Relaxed structures from a DFT study of interstitial Ru at the Lomer edge dislocation in Si (Fd-3m)

They can include metastable forms and reference structures, such as a clean host or a free molecule. Learned potentials proposed many of the starting structures, and made any amorphous part.

The defect in the dipole's cell (RuSi560, charge -2), relaxed in r2SCAN:
561
Lattice="19.118 -19.3038 -1.9265 19.1181 19.3038 1.9234 0 0 15.3992" pbc="T T T"
Si 19.213 -17.246 0
Si 21.227 -15.862 -0.001
Si 17.399 -15.842 0.002
Si 15.89 -11.698 -0.003
Si 19.632 -11.742 -0.002
Si 23.478 -11.721 -0.002
Si 12.122 -11.584 -0.004
Si 14.043 -10.314 -0.002
Si 17.779 -10.331 -0.002
Si 21.553 -10.343 -0.002
Si 25.456 -10.349 -0.002
Si 8.283 -6.483 -0.001
Si 12.119 -6.483 -0.001
Si 15.826 -6.32 -0.001
Si 19.533 -6.194 -0.002
Si 23.415 -6.152 -0.002
Si 31.375 -6.141 -0.003
Si 27.407 -6.001 -0.002
Si 10.2 -5.246 -0.001
Si 6.504 -5.031 -0.001
Si 13.899 -5.031 -0.001
Si 17.573 -4.82 -0.002
Si 21.393 -4.798 -0.002
Si 33.395 -4.762 -0.002
Si 25.304 -4.719 -0.002
Si 29.488 -4.689 -0.002
Ru 28.331 -1.429 -0.001
Si 9.006 -1.249 -0.001
Si 11.385 -1.249 -0.001
Si 5.43 -0.765 0
Si 14.957 -0.764 -0.002
Si 1.573 -0.708 0
Si 18.805 -0.702 -0.001
Si 35.957 -0.666 -0.003
Si 22.66 -0.642 -0.002
Si 32.078 -0.557 -0.003
Si 26.079 -0.536 -0.001
Si 29.47 -3.014 1.677
Si 26.831 -1.761 1.813
Si 18.865 -18.593 1.924
Si 17.586 -14.489 1.925
Si 21.404 -14.49 1.924
Si 19.535 -13.107 1.925
Si 23.403 -13.125 1.923
Si 15.815 -13.016 1.92
Si 10.198 -9.029 1.923
Si 14.048 -9.027 1.922
Si 17.782 -8.993 1.923
Si 21.556 -8.951 1.922
Si 25.463 -8.91 1.922
Si 29.325 -8.91 1.923
Si 8.27 -7.759 1.924
Si 12.127 -7.76 1.923
Si 15.89 -7.635 1.924
Si 19.625 -7.565 1.922
Si 23.471 -7.559 1.92
Si 27.391 -7.453 1.916
Si 10.197 -3.999 1.925
Si 6.595 -3.729 1.925
Si 13.801 -3.729 1.924
Si 17.37 -3.463 1.924
Si 21.183 -3.421 1.919
Si 33.567 -3.356 1.919
Si 25.1 -3.326 1.919
Si 8.512 -2.482 1.925
Si 11.883 -2.483 1.925
Si 5.007 -2.1 1.925
Si 15.388 -2.099 1.923
Si 19.168 -2.049 1.921
Si 23.021 -2.012 1.918
Si 35.636 -2.026 1.918
Si 31.7 -1.93 1.891
Si 7.946 1.901 1.925
Si 12.44 1.9 1.925
Si 3.951 2.026 1.925
Si 16.431 2.028 1.926
Si 20.277 2.066 1.925
Si 34.539 2.097 1.924
Si 27.601 2.364 1.857
Si 30.977 2.409 1.892
Si 10.193 3.121 1.925
Si 6.053 3.351 1.925
Si 14.332 3.35 1.925
Si 18.27 3.445 1.926
Si 22.055 3.513 1.947
Si 25.716 3.688 1.919
Si 32.897 3.677 1.913
Si 29.274 3.914 1.897
Si 8.263 7.5 1.924
Si 12.132 7.495 1.924
Si 16.037 7.573 1.925
Si 19.872 7.571 1.925
Si 23.616 7.611 1.922
Si 27.383 7.726 1.92
Si 10.201 8.944 1.924
Si 14.065 8.94 1.925
Si 17.955 8.963 1.925
Si 21.73 8.977 1.923
Si 25.463 8.995 1.923
Si 29.313 8.993 1.921
Si 23.698 12.983 1.923
Si 16.153 13.125 1.924
Si 20.004 13.101 1.924
Si 18.15 14.492 1.924
Si 21.952 14.483 1.924
Si 24.014 2.178 1.981
Si 29.317 -4.433 3.723
Si 19.21 -17.248 3.849
Si 21.225 -15.862 3.849
Si 17.393 -15.848 3.848
Si 15.888 -11.701 3.846
Si 19.632 -11.741 3.849
Si 23.478 -11.719 3.848
Si 12.12 -11.59 3.84
Si 14.041 -10.318 3.844
Si 17.777 -10.332 3.847
Si 21.552 -10.341 3.848
Si 25.455 -10.347 3.847
Si 8.28 -6.484 3.85
Si 12.117 -6.484 3.849
Si 19.528 -6.196 3.847
Si 23.393 -6.161 3.849
Si 27.376 -5.97 3.817
Si 31.26 -5.979 3.815
Si 10.198 -5.246 3.849
Si 13.897 -5.032 3.849
Si 17.57 -4.823 3.848
Si 21.387 -4.799 3.842
Si 25.278 -4.732 3.833
Si 33.36 -4.736 3.842
Si 9.006 -1.247 3.849
Si 14.968 -0.765 3.849
Si 18.832 -0.705 3.849
Si 22.696 -0.662 3.846
Si 35.925 -0.668 3.846
Si 31.986 -0.565 3.827
Si 26.594 -0.53 3.821
Si 12.835 0.548 3.85
Si 16.771 0.673 3.849
Si 20.638 0.719 3.847
Si 34.108 0.757 3.844
Si 28.099 1.218 3.835
Si 30.489 1.199 3.834
Si 6.177 4.751 3.85
Si 25.616 5.001 3.839
Si 33.006 4.99 3.836
Si 29.3 5.182 3.82
Si 23.686 6.294 3.845
Si 27.398 6.449 3.845
Si 31.217 6.433 3.836
Si 21.735 10.312 3.849
Si 25.466 10.28 3.848
Si 23.626 11.671 3.849
Si 22.146 15.839 3.849
Si 18.345 15.863 3.848
Si 20.346 17.25 3.848
Si 15.822 -6.323 3.85
Si 6.5 -5.031 3.85
Si 11.387 -1.248 3.85
Si 5.423 -0.765 3.851
Si 1.558 -0.708 3.851
Si 7.555 0.548 3.85
Si 3.618 0.671 3.851
Si 24.488 0.788 3.862
Si 10.194 4.584 3.85
Si 14.21 4.748 3.851
Si 18.099 4.814 3.852
Si 21.893 4.848 3.869
Si 12.154 6.049 3.851
Si 8.235 6.052 3.85
Si 16.104 6.174 3.853
Si 19.953 6.219 3.86
Si 17.966 10.348 3.853
Si 14.082 10.353 3.868
Si 16.055 11.732 3.854
Si 19.895 11.736 3.85
Si 12.175 11.798 3.87
Si 29.302 -3.083 5.741
Si 18.858 -18.593 5.773
Si 17.583 -14.493 5.773
Si 21.405 -14.489 5.774
Si 19.533 -13.11 5.772
Si 23.404 -13.122 5.774
Si 15.819 -13.012 5.774
Si 10.199 -9.03 5.774
Si 14.043 -9.034 5.774
Si 17.78 -8.995 5.773
Si 21.552 -8.954 5.775
Si 25.462 -8.899 5.765
Si 29.314 -8.892 5.767
Si 8.269 -7.761 5.775
Si 12.127 -7.76 5.774
Si 15.885 -7.641 5.774
Si 19.622 -7.566 5.772
Si 23.463 -7.559 5.772
Si 27.388 -7.429 5.752
Si 10.197 -3.998 5.774
Si 6.589 -3.728 5.775
Si 13.805 -3.729 5.774
Si 17.384 -3.463 5.773
Si 21.209 -3.434 5.772
Si 25.155 -3.339 5.762
Si 33.47 -3.339 5.768
Si 8.509 -2.482 5.774
Si 11.884 -2.483 5.774
Si 4.996 -2.101 5.775
Si 15.397 -2.101 5.773
Si 19.19 -2.052 5.772
Si 23.047 -2.015 5.768
Si 35.58 -2.02 5.771
Si 27.033 -1.871 5.751
Si 31.573 -1.89 5.765
Si 7.945 1.901 5.775
Si 12.444 1.9 5.775
Si 3.949 2.026 5.776
Si 16.439 2.026 5.775
Si 20.294 2.059 5.775
Si 24.074 2.112 5.779
Si 34.528 2.09 5.769
Si 30.992 2.444 5.758
Si 27.618 2.454 5.763
Si 10.194 3.121 5.776
Si 14.336 3.349 5.776
Si 6.052 3.351 5.775
Si 18.28 3.442 5.776
Si 22.096 3.476 5.78
Si 25.699 3.708 5.771
Si 32.913 3.697 5.767
Si 29.308 3.967 5.766
Si 8.262 7.502 5.775
Si 12.131 7.497 5.777
Si 16.04 7.569 5.784
Si 19.869 7.578 5.782
Si 23.621 7.61 5.77
Si 27.389 7.724 5.771
Si 10.198 8.948 5.775
Si 14.07 8.932 5.787
Si 17.953 8.966 5.781
Si 21.733 8.976 5.774
Si 25.467 8.993 5.772
Si 29.316 8.993 5.772
Si 23.692 12.984 5.774
Si 16.125 13.138 5.777
Si 19.99 13.104 5.775
Si 18.131 14.496 5.774
Si 21.943 14.482 5.774
Si 19.209 -17.248 7.698
Si 21.225 -15.862 7.697
Si 17.394 -15.848 7.698
Si 15.888 -11.7 7.701
Si 19.63 -11.744 7.697
Si 23.481 -11.713 7.697
Si 12.12 -11.59 7.708
Si 14.04 -10.318 7.703
Si 17.777 -10.332 7.699
Si 21.549 -10.346 7.697
Si 25.459 -10.333 7.697
Si 8.279 -6.483 7.699
Si 12.116 -6.483 7.699
Si 15.823 -6.322 7.697
Si 19.527 -6.198 7.698
Si 23.395 -6.158 7.697
Si 27.353 -6.004 7.697
Si 31.267 -6.007 7.697
Si 10.197 -5.246 7.699
Si 6.497 -5.031 7.699
Si 13.897 -5.032 7.699
Si 17.572 -4.822 7.697
Si 21.388 -4.805 7.698
Si 25.28 -4.721 7.697
Si 33.341 -4.729 7.698
Si 29.308 -4.531 7.697
Si 9.006 -1.247 7.699
Si 11.387 -1.249 7.699
Si 5.419 -0.766 7.699
Si 14.972 -0.766 7.698
Si 1.551 -0.709 7.7
Si 18.84 -0.709 7.698
Si 22.713 -0.667 7.698
Si 35.913 -0.668 7.697
Si 31.968 -0.55 7.697
Si 26.644 -0.549 7.698
Si 7.553 0.547 7.699
Si 12.838 0.546 7.699
Si 3.613 0.67 7.7
Si 16.777 0.67 7.698
Si 20.65 0.711 7.697
Si 24.514 0.775 7.698
Si 34.101 0.761 7.697
Si 28.111 1.231 7.697
Si 30.496 1.228 7.697
Si 10.194 4.586 7.701
Si 14.211 4.749 7.701
Si 6.177 4.752 7.7
Si 18.105 4.811 7.703
Si 21.911 4.83 7.698
Si 25.61 5.007 7.698
Si 33.011 4.996 7.697
Si 29.315 5.208 7.697
Si 8.235 6.055 7.701
Si 12.154 6.051 7.702
Si 16.108 6.171 7.706
Si 19.965 6.205 7.699
Si 23.684 6.3 7.698
Si 31.23 6.449 7.697
Si 27.397 6.451 7.698
Si 21.733 10.312 7.699
Si 25.465 10.278 7.698
Si 14.049 10.396 7.693
Si 17.954 10.357 7.701
Si 16.042 11.744 7.701
Si 19.889 11.737 7.699
Si 23.624 11.67 7.698
Si 12.126 11.868 7.68
Si 22.128 15.841 7.699
Si 18.303 15.868 7.698
Si 20.32 17.25 7.698
Si 18.865 -18.593 9.622
Si 17.586 -14.49 9.621
Si 21.405 -14.489 9.621
Si 19.534 -13.108 9.622
Si 23.404 -13.122 9.62
Si 15.815 -13.016 9.627
Si 10.197 -9.029 9.625
Si 14.047 -9.027 9.624
Si 17.781 -8.993 9.624
Si 21.552 -8.954 9.62
Si 25.462 -8.899 9.63
Si 29.315 -8.893 9.628
Si 8.268 -7.759 9.624
Si 12.126 -7.76 9.624
Si 15.889 -7.636 9.623
Si 19.623 -7.566 9.624
Si 23.463 -7.56 9.623
Si 27.389 -7.43 9.642
Si 10.197 -3.998 9.623
Si 6.589 -3.728 9.623
Si 13.805 -3.729 9.623
Si 17.384 -3.464 9.623
Si 21.209 -3.434 9.624
Si 25.155 -3.339 9.632
Si 33.47 -3.338 9.627
Si 8.509 -2.482 9.623
Si 11.884 -2.483 9.623
Si 4.995 -2.101 9.624
Si 15.397 -2.101 9.623
Si 19.189 -2.053 9.624
Si 23.047 -2.015 9.627
Si 35.58 -2.02 9.623
Si 27.033 -1.871 9.644
Si 31.573 -1.89 9.63
Si 7.945 1.9 9.623
Si 12.443 1.898 9.623
Si 3.948 2.026 9.624
Si 16.44 2.025 9.623
Si 20.297 2.055 9.622
Si 24.074 2.111 9.617
Si 34.528 2.09 9.624
Si 30.992 2.444 9.637
Si 27.619 2.454 9.631
Si 10.193 3.12 9.623
Si 14.336 3.348 9.623
Si 6.051 3.351 9.623
Si 18.285 3.436 9.622
Si 22.097 3.475 9.617
Si 25.7 3.707 9.624
Si 32.913 3.696 9.627
Si 29.308 3.967 9.629
Si 8.262 7.51 9.624
Si 12.126 7.507 9.623
Si 16.027 7.586 9.623
Si 19.867 7.577 9.617
Si 23.619 7.61 9.626
Si 27.388 7.724 9.625
Si 10.196 8.962 9.623
Si 14.05 8.963 9.623
Si 17.95 8.967 9.62
Si 21.731 8.976 9.623
Si 25.466 8.993 9.624
Si 29.316 8.993 9.623
Si 23.688 12.986 9.622
Si 16.113 13.145 9.625
Si 19.983 13.106 9.623
Si 18.121 14.498 9.623
Si 21.938 14.483 9.623
Si 29.302 -3.083 9.654
Si 19.213 -17.246 11.546
Si 21.228 -15.862 11.546
Si 17.399 -15.843 11.544
Si 15.89 -11.698 11.55
Si 19.632 -11.741 11.548
Si 23.478 -11.72 11.547
Si 14.043 -10.314 11.549
Si 17.778 -10.331 11.549
Si 21.552 -10.342 11.548
Si 25.455 -10.347 11.548
Si 8.28 -6.483 11.548
Si 12.116 -6.483 11.548
Si 15.824 -6.321 11.548
Si 19.529 -6.195 11.549
Si 23.393 -6.161 11.546
Si 10.198 -5.246 11.548
Si 6.499 -5.031 11.548
Si 13.897 -5.032 11.548
Si 17.571 -4.821 11.549
Si 9.006 -1.248 11.548
Si 11.387 -1.249 11.548
Si 5.423 -0.765 11.548
Si 14.968 -0.765 11.547
Si 1.558 -0.708 11.548
Si 18.832 -0.706 11.548
Si 35.924 -0.668 11.548
Si 7.554 0.547 11.548
Si 12.835 0.547 11.548
Si 3.618 0.671 11.548
Si 16.771 0.672 11.547
Si 20.64 0.716 11.55
Si 24.489 0.787 11.535
Si 34.108 0.757 11.55
Si 10.193 4.586 11.546
Si 14.209 4.749 11.546
Si 6.177 4.752 11.547
Si 18.101 4.812 11.541
Si 21.894 4.847 11.528
Si 8.235 6.055 11.546
Si 12.153 6.051 11.545
Si 16.106 6.171 11.54
Si 19.954 6.217 11.537
Si 23.687 6.293 11.55
Si 21.73 10.313 11.547
Si 25.464 10.28 11.547
Si 17.957 10.352 11.546
Si 16.044 11.74 11.547
Si 19.888 11.737 11.547
Si 23.622 11.671 11.546
Si 22.128 15.841 11.548
Si 18.303 15.868 11.549
Si 20.32 17.25 11.548
Si 12.122 -11.584 11.551
Si 27.376 -5.97 11.577
Si 31.26 -5.979 11.579
Si 21.387 -4.799 11.554
Si 25.278 -4.733 11.562
Si 33.36 -4.738 11.552
Si 22.697 -0.664 11.552
Si 31.986 -0.565 11.568
Si 26.594 -0.53 11.575
Si 28.1 1.218 11.559
Si 30.489 1.2 11.561
Si 25.616 5 11.555
Si 33.006 4.99 11.558
Si 29.301 5.182 11.575
Si 27.398 6.448 11.55
Si 31.217 6.432 11.558
Si 14.05 10.395 11.554
Si 12.126 11.868 11.568
Si 29.317 -4.434 11.672
Si 24.014 2.177 13.415
Si 22.055 3.512 13.45
Si 18.883 -18.592 13.473
Si 17.585 -14.491 13.473
Si 21.404 -14.491 13.472
Si 19.534 -13.109 13.472
Si 23.403 -13.125 13.472
Si 15.816 -13.015 13.473
Si 10.198 -9.028 13.473
Si 14.048 -9.027 13.473
Si 17.783 -8.992 13.473
Si 21.556 -8.951 13.473
Si 25.463 -8.911 13.473
Si 29.325 -8.91 13.471
Si 8.269 -7.759 13.473
Si 12.127 -7.759 13.473
Si 15.89 -7.635 13.473
Si 19.625 -7.565 13.473
Si 23.471 -7.559 13.474
Si 27.391 -7.453 13.479
Si 10.197 -3.999 13.473
Si 6.595 -3.73 13.473
Si 13.801 -3.73 13.473
Si 17.371 -3.462 13.473
Si 21.184 -3.421 13.477
Si 33.567 -3.357 13.475
Si 25.101 -3.326 13.476
Si 8.512 -2.482 13.473
Si 11.883 -2.483 13.473
Si 5.007 -2.1 13.474
Si 15.388 -2.099 13.473
Si 19.169 -2.048 13.476
Si 23.022 -2.013 13.478
Si 35.635 -2.026 13.475
Si 31.699 -1.93 13.503
Si 7.946 1.901 13.472
Si 12.44 1.9 13.472
Si 3.951 2.027 13.473
Si 16.43 2.029 13.471
Si 20.277 2.065 13.471
Si 34.539 2.097 13.469
Si 27.601 2.364 13.537
Si 30.977 2.41 13.503
Si 10.193 3.122 13.472
Si 6.053 3.352 13.472
Si 14.331 3.351 13.471
Si 18.27 3.445 13.47
Si 25.716 3.688 13.476
Si 32.898 3.677 13.481
Si 29.274 3.913 13.498
Si 8.263 7.501 13.472
Si 12.131 7.496 13.471
Si 16.041 7.567 13.464
Si 19.873 7.57 13.469
Si 23.617 7.611 13.472
Si 27.383 7.725 13.474
Si 10.198 8.947 13.473
Si 14.07 8.931 13.46
Si 17.956 8.961 13.47
Si 21.73 8.976 13.471
Si 25.463 8.995 13.472
Si 29.313 8.993 13.473
Si 23.691 12.984 13.471
Si 16.125 13.136 13.47
Si 19.99 13.104 13.471
Si 18.13 14.496 13.473
Si 21.943 14.482 13.472
Si 26.831 -1.761 13.584
Si 29.469 -3.014 13.717
Si 7.558 0.548 15.398
Si 12.83 0.549 15.398
Si 3.626 0.671 15.399
Si 16.756 0.676 15.398
Si 20.607 0.721 15.398
Si 34.154 0.77 15.397
Si 24.309 0.969 15.398
Si 28.064 0.971 15.397
Si 30.483 1.106 15.397
Si 10.194 4.583 15.398
Si 14.21 4.748 15.398
Si 6.177 4.751 15.398
Si 18.099 4.813 15.398
Si 21.902 4.837 15.398
Si 25.605 4.997 15.397
Si 33.008 4.992 15.397
Si 29.303 5.195 15.397
Si 12.154 6.048 15.397
Si 8.236 6.051 15.398
Si 16.104 6.173 15.397
Si 19.959 6.21 15.397
Si 23.683 6.297 15.397
Si 27.39 6.445 15.397
Si 31.221 6.438 15.397
Si 17.966 10.347 15.395
Si 21.734 10.312 15.396
Si 25.465 10.28 15.397
Si 14.082 10.352 15.38
Si 16.056 11.731 15.394
Si 19.894 11.736 15.396
Si 23.625 11.671 15.397
Si 12.175 11.797 15.378
Si 22.146 15.839 15.397
Si 18.344 15.863 15.399
Si 20.346 17.25 15.398
